Relaxed structures: Cmc21 Ca3Ti2O7(100) on P-3m1 Sm2O2S(01-11)

3 cells of Ca3Ti2O7(100) on 3 of Sm2O2S(01-11), with [011] along [1-213]; the film is strained by +4.0% and −4.2% in the plane and +0.4% along its normal. The learned potential PET-MAD placed the film on the substrate, for up to three pairs of terminations. DFT then relaxed up to 6 Å on each side of the interface, with the rest of the substrate held and the rest of the film rigid, and the same atoms of each slab alone.

The interface (36 Ca, 120 O, 18 S, 36 Sm and 24 Ti atoms), relaxed in r2SCAN+rVV10:
234
Lattice="-1.946 7.5179 0 -11.6758 0 0 0 0 50.4" pbc="T T F"
O -11.676 3.267 7.646
O -7.784 3.267 7.646
O -3.892 3.267 7.646
Sm -9.731 2.297 8.187
Sm -5.839 2.297 8.187
Sm -1.947 2.297 8.187
S -9.728 7.441 8.187
S -5.836 7.441 8.187
S -1.944 7.441 8.187
Sm -11.677 5.283 8.578
Sm -7.785 5.283 8.578
Sm -3.893 5.283 8.578
O -9.73 4.319 9.253
O -5.838 4.319 9.253
O -1.946 4.319 9.253
O -9.728 1.729 10.344
O -5.836 1.729 10.344
O -1.944 1.729 10.344
Sm -11.676 0.71 10.993
Sm -7.784 0.71 10.993
Sm -3.892 0.71 10.993
S -11.677 6.01 11.225
S -7.785 6.01 11.225
S -3.893 6.01 11.225
Sm -9.728 3.784 11.393
Sm -5.836 3.784 11.393
Sm -1.944 3.784 11.393
O -11.674 2.792 12.048
O -7.782 2.792 12.048
O -3.89 2.792 12.048
O -11.676 0.251 13.198
O -7.784 0.251 13.198
O -3.892 0.251 13.198
Sm -11.676 6.726 13.932
Sm -7.784 6.726 13.932
Sm -3.892 6.726 13.932
S -9.73 4.533 14.089
S -5.838 4.533 14.089
S -1.946 4.533 14.089
Sm -11.676 2.341 14.246
Sm -7.784 2.341 14.246
Sm -3.892 2.341 14.246
O -9.73 1.298 14.98
O -5.838 1.298 14.98
O -1.946 1.298 14.98
O -11.676 6.258 16.211
O -7.784 6.258 16.211
O -3.892 6.258 16.211
Sm -9.73 5.215 16.945
Sm -5.838 5.215 16.945
Sm -1.946 5.215 16.945
S -11.676 3.022 17.102
S -7.784 3.022 17.102
S -3.892 3.022 17.102
Sm -9.73 0.83 17.259
Sm -5.838 0.83 17.259
Sm -1.946 0.83 17.259
O -9.73 7.305 17.993
O -5.838 7.305 17.993
O -1.946 7.305 17.993
O -9.728 4.738 19.216
O -5.836 4.758 19.204
O -1.942 4.767 19.223
Sm -7.76 3.705 19.929
Sm -3.896 3.719 19.936
Sm -11.69 3.719 19.951
S -9.719 1.506 20.083
S -5.842 1.505 20.117
S -1.949 1.543 20.138
Sm -9.708 6.799 20.283
Sm -1.93 6.85 20.283
Sm -5.863 6.863 20.255
O -11.664 5.792 21.023
O -7.766 5.767 21.006
O -3.903 5.861 20.95
O -7.737 3.137 22.148
O -11.637 3.19 22.214
O -3.922 3.271 22.162
Sm -9.71 2.045 22.806
Sm -5.868 2.201 22.982
Sm -2.06 2.388 23.011
S -3.957 0.117 23.131
S -0.075 0.165 23.216
Sm -3.919 5.517 23.183
S -9.684 7.4 23.186
Sm -11.511 5.155 23.324
Sm -7.723 5.208 23.319
O -1.956 4.549 23.704
O -5.722 4.296 23.803
O -9.538 3.954 23.986
O -2.472 2.563 25.641
O -6.633 2.057 25.663
O -7.378 5.599 25.703
O -4.055 6.541 25.691
O -9.734 0.658 25.794
O -11.426 4.873 25.76
Ca -4.207 0.16 25.908
Ca -0.646 1.093 25.873
Ca -1.961 5.098 25.919
Ca -9.865 6.623 25.939
Ca -8.853 2.84 25.984
Ca -5.478 4.171 26.002
O -10.939 2.374 27.305
O -4.588 1.957 27.369
O -9.215 4.591 27.384
O -3.742 4.578 27.404
O -1.985 6.956 27.376
Ti -2.911 2.825 27.529
Ti -11.122 4.229 27.539
O -8.303 7.339 27.461
Ti -10.014 0.474 27.633
Ti -6.488 1.724 27.575
Ti -7.561 5.511 27.664
Ti -3.873 6.605 27.671
O -2.103 1.041 27.864
O -8.373 1.531 27.947
O -6.722 3.754 27.887
O -1.293 3.952 27.905
O -5.787 6.382 27.873
O -11.148 6.358 27.973
Ca -4.036 0.689 29.533
O -6.196 1.541 29.549
Ca -0.589 2.084 29.526
O -3.246 2.935 29.518
O -10.819 4.025 29.533
Ca -5.065 4.382 29.527
Ca -13.036 5.739 29.539
O -3.616 6.344 29.536
O -10.48 0.627 29.555
Ca -8.616 3.24 29.552
O -7.891 5.592 29.55
Ca -9.633 7.104 29.573
O -2.121 1.23 31.169
O -8.39 1.461 31.154
O -6.661 3.736 31.169
O -1.254 3.967 31.154
O -11.202 6.242 31.169
O -5.795 6.472 31.154
Ti -10.068 0.413 31.464
Ti -6.526 1.657 31.474
Ti -2.933 2.919 31.464
Ti -11.067 4.163 31.474
Ti -7.473 5.425 31.464
Ti -3.931 6.669 31.474
O -4.616 2.032 31.728
O -10.885 2.278 31.714
O -9.156 4.538 31.728
O -3.75 4.784 31.714
O -2.021 7.044 31.728
O -8.29 7.29 31.714
Ca -4.377 0.206 33.197
Ca -0.805 1.44 33.204
Ca -8.918 2.712 33.197
Ca -5.346 3.946 33.204
Ca -1.782 5.218 33.197
Ca -9.886 6.452 33.204
O -9.718 0.439 33.371
O -6.735 1.995 33.378
O -2.583 2.945 33.371
O -11.275 4.501 33.378
O -7.123 5.451 33.371
O -4.14 7.007 33.378
O -4.463 0.744 35.431
O -11.989 1.692 35.438
O -9.004 3.25 35.431
O -4.854 4.198 35.438
O -1.869 5.756 35.431
O -9.394 6.704 35.438
Ca -10.212 0.187 35.604
Ca -6.647 1.458 35.611
Ca -3.077 2.693 35.604
Ca -11.188 3.964 35.611
Ca -7.618 5.199 35.604
Ca -4.052 6.47 35.611
O -2.346 0.779 37.082
O -8.617 1.026 37.093
O -6.886 3.285 37.082
O -1.482 3.532 37.093
O -11.427 5.791 37.082
O -6.022 6.038 37.093
Ti -4.253 0.405 37.334
Ti -0.661 1.668 37.346
Ti -8.794 2.911 37.334
Ti -5.202 4.174 37.346
Ti -1.659 5.417 37.334
Ti -9.743 6.68 37.346
O -4.392 2.483 37.641
O -8.933 4.989 37.641
O -13.473 7.495 37.641
O -6.121 0.208 37.655
O -10.662 2.714 37.655
O -3.526 5.22 37.655
O -3.954 0.21 39.264
Ca -9.962 0.756 39.252
O -1.05 1.802 39.263
Ca -6.297 1.97 39.252
O -8.495 2.716 39.264
Ca -2.827 3.262 39.252
O -5.591 4.308 39.263
Ca -10.837 4.476 39.252
O -1.359 5.222 39.264
Ca -7.368 5.768 39.252
O -10.131 6.813 39.263
Ca -3.702 6.982 39.252
O -6.131 0.256 40.886
O -4.352 2.501 40.902
O -10.672 2.762 40.886
O -8.893 5.007 40.902
O -3.537 5.268 40.886
O -13.433 7.513 40.902
Ti -4.263 0.386 41.219
Ti -0.677 1.65 41.209
Ti -8.804 2.892 41.219
Ti -5.218 4.156 41.209
Ti -1.669 5.398 41.219
Ti -9.758 6.662 41.209
O -2.338 0.747 41.473
O -8.65 1.016 41.467
O -6.878 3.253 41.473
O -1.515 3.522 41.467
O -11.419 5.759 41.473
O -6.055 6.028 41.467
Ca -10.276 0.156 42.882
Ca -6.646 1.382 42.868
Ca -3.14 2.662 42.882
Ca -11.187 3.888 42.868
Ca -7.681 5.168 42.882
Ca -4.051 6.394 42.868
O -4.463 0.779 43.069
O -11.974 1.712 43.066
O -9.004 3.285 43.069
O -4.839 4.218 43.066
O -1.869 5.791 43.069
O -9.38 6.724 43.066

The strained slab of Cmc21 Ca3Ti2O7(100) alone (36 Ca, 84 O and 24 Ti atoms), relaxed in r2SCAN+rVV10:
144
Lattice="-1.946 7.5179 0 -11.6758 0 0 0 0 30.72" pbc="T T F"
O -9.698 0.489 6.697
O -6.729 2.064 6.692
O -2.564 2.995 6.697
O -11.27 4.57 6.692
O -7.103 5.501 6.697
O -4.134 7.076 6.692
Ca -4.367 0.155 6.892
Ca -0.866 1.431 6.878
Ca -8.908 2.661 6.892
Ca -5.406 3.936 6.878
Ca -1.773 5.167 6.892
Ca -9.947 6.442 6.878
O -4.602 2.016 8.295
O -10.93 2.293 8.298
O -9.142 4.523 8.294
O -3.795 4.799 8.299
O -2.007 7.028 8.295
O -8.336 7.305 8.298
Ti -6.525 1.663 8.543
Ti -11.066 4.168 8.544
Ti -3.931 6.674 8.543
Ti -10.074 0.426 8.555
Ti -2.939 2.932 8.556
Ti -7.479 5.438 8.555
O -2.073 1.283 8.865
O -8.399 1.546 8.879
O -6.613 3.789 8.865
O -1.263 4.051 8.879
O -11.154 6.295 8.865
O -5.804 6.558 8.879
O -10.45 0.583 10.497
Ca -4.014 0.752 10.51
O -6.219 1.495 10.494
Ca -0.549 2.049 10.513
O -3.315 3.089 10.497
Ca -8.554 3.258 10.51
O -10.759 4.001 10.494
Ca -5.09 4.556 10.512
O -7.856 5.595 10.497
Ca -13.095 5.765 10.51
O -3.624 6.507 10.495
Ca -9.63 7.061 10.512
O -2.116 1.262 12.125
O -8.385 1.493 12.11
O -6.657 3.768 12.125
O -1.25 3.999 12.11
O -11.197 6.274 12.125
O -5.791 6.505 12.11
Ti -10.063 0.445 12.419
Ti -6.522 1.69 12.43
Ti -2.928 2.951 12.419
Ti -11.062 4.196 12.43
Ti -7.469 5.457 12.419
Ti -3.927 6.702 12.43
O -4.611 2.064 12.684
O -10.881 2.31 12.67
O -9.152 4.57 12.684
O -3.745 4.816 12.67
O -2.017 7.076 12.684
O -8.286 7.322 12.67
Ca -4.372 0.238 14.153
Ca -0.801 1.472 14.16
Ca -8.913 2.744 14.153
Ca -5.341 3.978 14.16
Ca -1.778 5.25 14.153
Ca -9.882 6.484 14.16
O -9.714 0.471 14.327
O -6.73 2.027 14.334
O -2.578 2.977 14.327
O -11.271 4.533 14.334
O -7.119 5.483 14.327
O -4.136 7.039 14.334
O -4.459 0.776 16.387
O -11.984 1.724 16.394
O -8.999 3.282 16.387
O -4.849 4.23 16.394
O -1.864 5.788 16.387
O -9.39 6.736 16.394
Ca -10.208 0.219 16.56
Ca -6.642 1.49 16.567
Ca -3.072 2.725 16.56
Ca -11.183 3.996 16.567
Ca -7.613 5.231 16.56
Ca -4.048 6.502 16.567
O -2.341 0.811 18.038
O -8.612 1.058 18.049
O -6.882 3.317 18.038
O -1.477 3.564 18.049
O -11.422 5.823 18.038
O -6.018 6.07 18.049
Ti -4.249 0.437 18.29
Ti -0.657 1.7 18.302
Ti -8.79 2.943 18.29
Ti -5.198 4.206 18.302
Ti -1.654 5.449 18.29
Ti -9.738 6.712 18.302
O -11.523 0.01 18.597
O -6.116 0.24 18.611
O -4.388 2.516 18.597
O -10.657 2.746 18.611
O -8.928 5.021 18.597
O -3.522 5.252 18.611
O -3.95 0.242 20.219
Ca -9.958 0.788 20.208
O -1.046 1.834 20.219
Ca -6.292 2.002 20.208
O -8.49 2.748 20.219
Ca -2.823 3.295 20.208
O -5.586 4.34 20.219
Ca -10.833 4.508 20.208
O -13.031 5.254 20.219
Ca -7.363 5.801 20.208
O -10.127 6.846 20.219
Ca -3.698 7.014 20.208
O -6.127 0.288 21.841
O -10.668 2.794 21.841
O -3.532 5.3 21.841
O -11.483 0.027 21.858
O -4.348 2.533 21.858
O -8.888 5.039 21.858
Ti -4.259 0.418 22.175
Ti -0.673 1.682 22.165
Ti -8.799 2.924 22.175
Ti -5.213 4.188 22.165
Ti -1.664 5.43 22.175
Ti -9.754 6.694 22.165
O -2.333 0.779 22.429
O -8.645 1.048 22.423
O -6.874 3.285 22.429
O -1.51 3.554 22.423
O -11.414 5.791 22.429
O -6.051 6.06 22.423
Ca -10.271 0.188 23.838
Ca -6.642 1.414 23.824
Ca -3.136 2.694 23.838
Ca -11.182 3.92 23.824
Ca -7.676 5.2 23.838
Ca -4.047 6.426 23.824
O -4.459 0.811 24.024
O -11.97 1.744 24.022
O -8.999 3.317 24.024
O -4.835 4.25 24.022
O -1.864 5.823 24.024
O -9.375 6.756 24.022
